Relaxed surfaces of Fe2NiGa (F-43m)

Miller indices refer to the conventional cell with roughly a = 5.7 Å. A slab's termination, or an adsorbate's site, needn't be the most stable one. Unless it was free, the lattice is the bulk crystal's, which may come from another functional.

A (110) slab (12 Fe, 6 Ga and 6 Ni atoms, net moment 33.9 μB), relaxed in r2SCAN:
24
Lattice="4.0457 0 0 0 5.7214 0 0 0 24.2542" pbc="T T F"
Ga 2.023 4.221 6.928
Fe 0 5.669 6.997
Fe 2.023 1.466 7.118
Ni 0 2.851 7.181
Ni 2.023 0 9.058
Ga 0 1.419 9.119
Fe 2.023 2.879 9.081
Fe 0 4.321 9.088
Fe 0 0.011 11.131
Fe 2.023 1.438 11.11
Ni 0 2.879 11.105
Ga 2.023 4.313 11.116
Ni 2.023 0.018 13.149
Ga 0 1.452 13.138
Fe 2.023 2.872 13.123
Fe 0 4.299 13.144
Ga 2.023 4.28 15.136
Fe 0 0.018 15.173
Fe 2.023 1.461 15.167
Ni 0 2.861 15.196
Fe 0 4.327 17.136
Ni 2.023 5.712 17.073
Ga 0 1.36 17.326
Fe 2.023 2.809 17.257

A (331) slab (16 Fe, 8 Ga and 8 Ni atoms, net moment 46.4 μB), relaxed in r2SCAN with the first 12 atoms held:
32
Lattice="4.0457 0 0 2.0228 8.8173 0 0 0 24.3126" pbc="T T F"
Ni 4.046 3.713 10.351
Fe 2.023 2.32 10.68
Fe 4.046 0.928 11.008
Ga 4.046 8.353 11.336
Ni 2.023 6.961 11.664
Fe 4.046 5.569 11.992
Fe 2.023 4.177 12.32
Ga 4.046 2.784 12.649
Ni 2.023 1.392 12.977
Fe 0 0 13.305
Fe 4.046 7.425 13.633
Ga 2.023 6.033 13.961
Fe 2.025 8.636 7.225
Ga 4.048 7.202 7.281
Ni 2.025 6.022 7.846
Fe 4.047 4.676 8.109
Fe 2.024 3.228 8.299
Ga 4.048 1.876 8.687
Ni 2.024 0.456 8.898
Fe 2.024 7.881 9.43
Fe 4.046 6.484 9.711
Ga 2.023 5.092 10.053
Ni 4.045 4.642 14.319
Fe 2.022 3.279 14.575
Fe 4.045 1.848 14.954
Ga 2.021 0.368 15.387
Ni 2.022 7.848 15.612
Fe 4.044 6.507 15.897
Fe 2.021 5.096 16.351
Ni 2.021 2.359 16.733
Ga 4.043 3.718 16.744
Fe 4.044 0.984 17.101

A (111) slab (16 Fe, 8 Ga and 8 Ni atoms, net moment 45.5 μB), relaxed in r2SCAN with the first 10 atoms held:
32
Lattice="4.0457 0 0 0 7.0073 0 0 0 27.3531" pbc="T T F"
Ni 0 0 12.025
Ni 2.023 3.504 12.025
Fe 0 2.336 12.851
Fe 2.023 5.839 12.851
Fe 2.023 1.168 13.677
Fe 0 4.672 13.677
Ga 0 0 14.502
Ga 2.023 3.504 14.502
Ni 0 2.336 15.328
Ni 2.023 5.839 15.328
Fe 0 7.006 7.292
Ga 2.023 5.666 7.867
Ga 0 2.428 7.957
Ni 2.023 1.108 8.62
Ni 0 4.714 8.732
Fe 2.023 3.483 9.455
Fe 0 0.017 9.623
Fe 0 2.36 10.383
Fe 2.023 5.815 10.374
Ga 2.023 1.169 11.168
Ga 0 4.674 11.204
Fe 2.023 1.177 16.131
Fe 0 4.66 16.162
Fe 0 0.029 16.969
Fe 2.023 3.472 17.007
Ga 2.023 5.829 17.735
Ga 0 2.351 17.968
Ni 2.023 1.13 18.603
Ni 0 4.717 18.748
Fe 0 0.029 19.329
Fe 2.023 3.493 19.358
Fe 2.023 5.851 20.242

A (311) slab (24 Fe, 12 Ga and 12 Ni atoms, net moment 69.9 μB), relaxed in r2SCAN with the first 18 atoms held:
48
Lattice="4.0457 0 0 0 13.418 0 0 0 24.4905" pbc="T T F"
Fe 2.023 0.61 10.52
Fe 0 7.319 10.52
Fe 0 4.879 10.951
Fe 2.023 11.588 10.951
Ni 0 2.44 11.383
Ni 2.023 9.149 11.383
Ga 0 0 11.814
Ga 2.023 6.709 11.814
Fe 2.023 4.269 12.245
Fe 0 10.978 12.245
Fe 2.023 1.83 12.677
Fe 0 8.539 12.677
Ni 0 6.099 13.108
Ni 2.023 12.808 13.108
Ga 0 3.659 13.539
Ga 2.023 10.368 13.539
Fe 0 1.22 13.97
Fe 2.023 7.929 13.97
Fe 0 2.569 6.812
Fe 2.023 4.197 7.49
Fe 0 11.052 7.602
Ni 2.023 1.892 7.994
Ni 0 8.681 8.073
Ga 0 6.169 8.313
Ga 2.023 12.843 8.291
Fe 2.023 10.352 8.723
Fe 0 3.706 8.753
Fe 2.023 7.87 9.139
Fe 0 1.163 9.167
Ni 2.023 5.472 9.65
Ni 0 12.197 9.667
Ga 2.023 3.054 10.135
Ga 0 9.777 10.154
Fe 2.023 5.445 14.358
Fe 0 12.201 14.4
Ni 2.023 3.023 14.796
Ni 0 9.767 14.841
Ga 2.023 0.564 15.197
Ga 0 7.404 15.406
Fe 0 4.95 15.817
Fe 2.023 11.583 15.795
Fe 2.023 9.115 16.095
Fe 0 2.48 16.175
Ni 2.023 6.503 16.389
Ni 0 0.046 16.476
Ga 0 11.02 16.945
Ga 2.023 4.076 17.021
Fe 2.023 1.569 17.365
